Relaxed point defects in TiRu (Pm-3m)

Each is one defect in a periodic cell, named by the atoms that it adds and removes. Nearby atoms may have rearranged, and its site needn't be the most stable one. Unless it was free, the lattice is the bulk crystal's, which may come from another functional.

Sb in place of one Ti atom (Ru32SbTi31), relaxed in r2SCAN:
64
Lattice="6.1326 -6.1326 -6.1326 6.1326 6.1326 -6.1326 6.1326 6.1326 6.1326" pbc="T T T"
Ti 9.19 0.002 -9.185
Ru 7.669 -1.53 -7.663
Ru 7.669 1.534 -7.663
Ru 10.737 1.534 -7.663
Ti 6.137 -3.056 -6.131
Ti 6.137 0.002 -6.131
Ti 9.202 0.002 -6.131
Ti 6.136 3.06 -6.131
Ti 9.216 3.056 -6.131
Ti 12.269 3.068 -6.131
Ru 4.583 -4.577 -4.578
Ru 4.604 -1.53 -4.599
Ru 7.669 -1.53 -4.599
Ru 4.605 1.534 -4.599
Ru 7.669 1.534 -4.599
Ru 10.737 1.534 -4.599
Ru 4.583 4.581 -4.578
Ru 7.69 4.581 -4.578
Ru 10.737 4.603 -4.599
Ru 13.801 4.603 -4.599
Ti 3.07 -3.064 -3.065
Ti 6.136 -3.051 -3.052
Ti 3.083 0.002 -3.077
Ti 6.136 0.002 -3.065
Ti 9.19 0.002 -3.078
Ti 3.07 3.069 -3.065
Ti 6.137 3.056 -3.052
Ti 9.203 3.068 -3.065
Ti 12.269 3.081 -3.077
Ti 6.137 6.135 -3.057
Ti 9.216 6.135 -3.052
Ti 12.269 6.135 -3.065
Ru 1.557 -1.551 -1.552
Ru 1.557 1.556 -1.552
Ru 10.716 1.555 -1.552
Ru 4.604 -1.53 -1.531
Ru 7.669 -1.53 -1.531
Ru 4.604 1.534 -1.531
Ru 7.669 1.534 -1.531
Ru 4.604 4.603 -1.531
Ru 7.669 4.603 -1.531
Ru 10.737 4.603 -1.531
Ru 7.669 7.667 -1.531
Ru 10.737 7.667 -1.531
Sb 0.004 0.002 0.001
Ti 3.079 0.002 0.001
Ti 6.137 0.002 0.001
Ti 9.195 0.002 0.001
Ti 3.083 3.081 0.001
Ti 6.136 3.068 0.001
Ti 9.19 3.081 0.001
Ti 6.137 6.135 0.002
Ti 9.202 6.135 0.001
Ti 9.19 9.188 0.001
Ru 4.604 1.534 1.534
Ru 7.668 1.534 1.534
Ru 4.604 4.603 1.534
Ru 7.669 4.603 1.533
Ru 7.669 7.667 1.533
Ru 1.557 1.556 1.555
Ti 3.07 3.069 3.068
Ti 6.137 3.056 3.055
Ti 6.136 6.135 3.06
Ru 4.583 4.581 4.581

Sb in place of one Ru atom (Ru31SbTi32), relaxed in r2SCAN:
64
Lattice="6.1326 -6.1326 -6.1326 6.1326 6.1326 -6.1326 6.1326 6.1326 6.1326" pbc="T T T"
Ru 7.666 1.533 -7.666
Ru 10.723 1.533 -7.657
Ti 6.132 0.016 -6.133
Ti 9.199 0.016 -6.133
Ti 6.132 3.051 -6.133
Ti 9.199 3.051 -6.133
Ti 12.265 3.067 -6.117
Ru 4.605 -4.599 -4.599
Ru 7.666 -1.538 -4.599
Ru 4.599 1.533 -4.599
Ru 7.666 1.533 -4.599
Ru 10.732 1.533 -4.599
Ru 7.666 4.605 -4.599
Ru 10.741 4.591 -4.599
Ru 13.798 4.599 -4.599
Ti 6.132 0.016 -3.066
Ti 9.199 0.016 -3.066
Ti 6.132 3.051 -3.066
Ti 9.199 3.051 -3.066
Ti 12.265 3.067 -3.082
Ti 12.281 6.132 -3.066
Ti 15.316 6.132 -3.066
Ti 6.073 -3.007 -3.007
Ti 6.073 6.073 -3.007
Ti 9.258 6.073 -3.007
Ru 4.599 -1.533 -1.533
Ru 7.666 -1.525 -1.525
Ru 1.533 1.533 -1.528
Ru 4.608 1.533 -1.542
Ru 7.666 1.533 -1.533
Ru 10.723 1.533 -1.542
Ru 4.599 4.599 -1.533
Ru 7.666 4.591 -1.525
Ru 10.732 4.599 -1.533
Ru 13.798 4.608 -1.542
Ru 7.666 7.666 -1.538
Ru 10.741 7.666 -1.525
Ti 3.125 -0.059 -0.059
Ti 3.125 3.125 -0.059
Ti 12.206 3.125 -0.059
Ti 6.148 -0.001 -0.001
Ti 9.183 -0.001 -0.001
Ti 6.148 3.067 -0.001
Ti 9.183 3.067 -0.001
Ti 6.132 6.132 0.016
Ti 9.199 6.132 0.016
Ti 9.199 9.199 0.016
Sb 1.533 1.533 1.533
Ru 4.594 1.533 1.533
Ru 7.666 1.533 1.533
Ru 4.608 4.608 1.533
Ru 7.666 4.599 1.533
Ru 10.723 4.608 1.533
Ru 7.666 7.666 1.533
Ru 10.723 10.723 1.533
Ti 3.125 3.125 3.125
Ti 6.148 3.067 3.067
Ti 9.183 3.067 3.067
Ti 6.132 6.132 3.051
Ti 9.199 6.132 3.051
Ti 9.199 9.199 3.051
Ru 4.599 4.599 4.599
Ru 7.666 4.591 4.591
Ti 6.073 6.073 6.073
